Relaxed point defects in Sc2C (P-3m1)

Each is one defect in a periodic cell, named by the atoms that it adds and removes. Nearby atoms may have rearranged, and its site needn't be the most stable one. Unless it was free, the lattice is the bulk crystal's, which may come from another functional.

O in place of one C atom (C17OSc36, net moment 0.8 μB), relaxed in r2SCAN:
54
Lattice="5.0069 -8.6723 0 -10.0139 0 0 -15.0208 8.6723 -11.2229" pbc="T T T"
C -15.021 2.891 -11.214
Sc -20.028 1.946 -9.988
Sc -16.695 1.924 -9.981
Sc -13.347 1.924 -9.981
Sc -21.687 4.824 -9.996
Sc -18.369 4.824 -9.996
Sc -15.021 4.824 -9.981
Sc -23.35 7.699 -9.988
Sc -20.028 7.697 -9.996
Sc -16.706 7.699 -9.988
Sc -13.349 -1.926 -6.841
Sc -10.014 -1.922 -6.846
Sc -6.679 -1.926 -6.841
Sc -15.021 0.964 -6.834
Sc -11.678 0.961 -6.846
Sc -8.349 0.961 -6.846
Sc -16.69 3.854 -6.834
Sc -13.352 3.854 -6.834
Sc -10.014 3.851 -6.841
C -11.682 -2.889 -5.611
C -8.346 -2.889 -5.611
C -5.007 -2.891 -5.616
C -13.35 0 -5.611
C -10.014 0 -5.611
C -6.678 0 -5.611
C -15.021 2.891 -5.607
C -11.682 2.889 -5.611
C -8.346 2.889 -5.611
Sc -10.014 -3.851 -4.382
Sc -6.676 -3.854 -4.389
Sc -3.338 -3.854 -4.389
Sc -11.678 -0.961 -4.377
Sc -8.349 -0.961 -4.377
Sc -5.007 -0.964 -4.389
Sc -13.349 1.926 -4.382
Sc -10.014 1.922 -4.377
Sc -6.679 1.926 -4.382
Sc -3.322 -7.699 -1.235
Sc 0 -7.697 -1.227
Sc 3.322 -7.699 -1.235
Sc -5.007 -4.824 -1.242
Sc -1.659 -4.824 -1.227
Sc 1.659 -4.824 -1.227
Sc -6.681 -1.924 -1.242
Sc -3.333 -1.924 -1.242
Sc 0 -1.946 -1.235
C -3.356 -5.812 0
C 3.356 -5.812 0
C -5.007 -2.891 -0.009
C -1.651 -2.86 0
C 1.651 -2.86 0
C -6.711 0 0
C -3.303 0 0
O 0 0 0

One interstitial H atom (C14HSc28, net moment 1 μB), relaxed in r2SCAN with the lattice free:
43
Lattice="1.6696 8.6753 0 -10.0174 -11.5671 0 -1.6696 -8.6753 11.2084" pbc="T T T"
C -6.679 -5.78 0.004
C -3.338 0.005 0.004
C -1.671 2.898 0.004
C 0 5.788 0.004
Sc -8.348 -6.748 1.222
Sc -6.678 -3.84 1.205
Sc -3.344 -3.849 1.222
Sc -5.018 -0.965 1.205
Sc -1.665 -0.956 1.222
Sc -3.339 1.933 1.231
Sc 0.009 1.927 1.205
Sc -10.012 -13.486 4.379
Sc -8.348 -10.598 4.371
Sc -6.677 -7.709 4.384
Sc -5.012 -4.815 4.384
Sc -3.345 -1.92 4.379
Sc -1.669 0.971 4.384
Sc 0.001 3.854 4.379
C -8.349 -8.662 5.592
C -5.009 -8.67 5.607
C -6.678 -5.778 5.607
C -3.339 -5.779 5.607
C -5.001 -2.891 5.592
C -1.67 -2.887 5.598
C -0.007 0 5.592
Sc -10.015 -15.404 6.823
Sc -8.348 -12.491 6.842
Sc -6.709 -9.652 6.842
Sc -5.009 -6.743 6.834
Sc -3.329 -3.86 6.823
Sc -1.683 -0.964 6.823
Sc 0.03 1.914 6.842
H -8.348 -10.598 7.792
Sc -8.348 -10.598 9.918
Sc -10.02 -13.5 9.982
Sc -6.676 -13.499 9.983
Sc -4.999 -10.596 9.982
Sc -6.672 -7.7 9.983
Sc -3.348 -7.704 9.983
Sc -1.677 -4.808 9.982
C -10.018 -17.344 11.183
C -6.676 -11.563 11.183
C -0.002 0.003 11.183
